Relaxed surfaces of SrYPd2 (P21/m)

Miller indices refer to the conventional cell with roughly a = 5.8 Å, b = 4.5 Å, c = 7.9 Å, beta = 109.8°. A slab's termination, or an adsorbate's site, needn't be the most stable one. Unless it was free, the lattice is the bulk crystal's, which may come from another functional.

A (100) slab (12 Pd, 6 Sr and 6 Y atoms), relaxed in r2SCAN+rVV10:
24
Lattice="4.4821 0 0 0 7.9479 0 0 0 29.4041" pbc="T T F"
Sr 1.121 3.034 7.595
Y 1.121 7 7.838
Pd 3.362 0.76 8.409
Pd 3.362 5.296 8.388
Pd 1.121 5.253 10.078
Pd 1.121 0.799 10.168
Sr 3.362 2.989 10.688
Y 3.362 7.015 10.781
Y 1.121 0.94 13.17
Sr 1.121 4.956 13.21
Pd 3.362 7.186 13.766
Pd 3.362 2.657 13.869
Pd 1.121 7.191 15.535
Pd 1.121 2.662 15.638
Y 3.362 0.96 16.234
Sr 3.362 4.892 16.194
Y 1.121 2.833 18.624
Sr 1.121 6.859 18.716
Pd 3.362 1.101 19.236
Pd 3.362 4.595 19.326
Pd 1.121 1.14 20.995
Pd 1.121 4.552 21.016
Y 3.362 2.848 21.566
Sr 3.362 6.814 21.809

A (001) slab (8 Pd, 4 Sr and 4 Y atoms), relaxed in r2SCAN+rVV10:
16
Lattice="4.4821 0 0 0 5.7866 0 0 0 29.3632" pbc="T T F"
Sr 3.362 5.555 7.78
Pd 3.362 2.684 9.099
Pd 1.121 4.411 9.569
Y 1.121 1.465 10.408
Y 3.362 4.367 11.406
Pd 3.362 1.474 12.233
Pd 1.121 3.125 12.814
Sr 1.121 0.2 14.152
Sr 3.362 2.977 15.211
Pd 3.362 0.052 16.549
Pd 1.121 1.703 17.13
Y 1.121 4.596 17.957
Y 3.362 1.712 18.955
Pd 3.362 4.553 19.794
Pd 1.121 0.493 20.264
Sr 1.121 3.408 21.583

A (101) slab (12 Pd, 6 Sr and 6 Y atoms), relaxed in r2SCAN+rVV10:
24
Lattice="4.4821 0 0 0 11.2631 0 0 0 26.2216" pbc="T T F"
Pd 3.362 10.015 7.937
Y 1.121 8.375 8.1
Sr 3.362 1.703 8.514
Pd 3.362 7.188 9.389
Pd 1.121 11.028 9.368
Sr 1.121 4.912 9.802
Y 3.362 9.831 10.723
Pd 1.121 7.968 10.916
Pd 3.362 3.215 11.433
Y 1.121 1.403 11.786
Sr 3.362 6.276 12.471
Pd 1.121 4.08 13.004
Pd 3.362 0.234 13.217
Sr 1.121 9.3 13.751
Y 3.362 2.911 14.436
Pd 1.121 1.099 14.788
Pd 3.362 7.608 15.306
Y 1.121 5.746 15.499
Sr 3.362 10.665 16.42
Pd 1.121 8.388 16.833
Pd 3.362 4.548 16.854
Sr 1.121 2.611 17.708
Y 3.362 7.202 18.122
Pd 1.121 5.562 18.284

A (20-1) slab (16 Pd, 8 Sr and 8 Y atoms), relaxed in r2SCAN+rVV10:
32
Lattice="4.4821 0 0 0 15.0252 0 0 0 27.077" pbc="T T F"
Pd 3.362 6.421 7.996
Y 1.121 8.076 7.982
Sr 3.362 3.446 8.888
Pd 3.362 9.454 9.117
Sr 1.121 11.839 9.13
Pd 1.121 5.613 9.464
Pd 3.362 13.648 10.647
Y 1.121 0.415 10.731
Y 3.362 7 10.736
Pd 1.121 8.851 10.779
Pd 3.362 1.821 11.791
Sr 3.362 10.685 12.014
Sr 1.121 4.138 12.144
Pd 1.121 13.006 12.236
Pd 1.121 1.173 13.525
Y 3.362 14.394 13.49
Pd 3.362 6.012 13.552
Y 1.121 7.816 13.587
Pd 3.362 9.204 14.841
Sr 3.362 3.047 14.933
Sr 1.121 11.525 15.063
Pd 1.121 5.364 15.286
Y 1.121 0.185 16.341
Y 3.362 6.77 16.346
Pd 3.362 13.36 16.298
Pd 1.121 8.562 16.43
Pd 3.362 1.572 17.613
Sr 3.362 10.371 17.947
Pd 1.121 12.756 17.96
Sr 1.121 3.739 18.189
Pd 1.121 0.764 19.081
Y 3.362 14.134 19.095
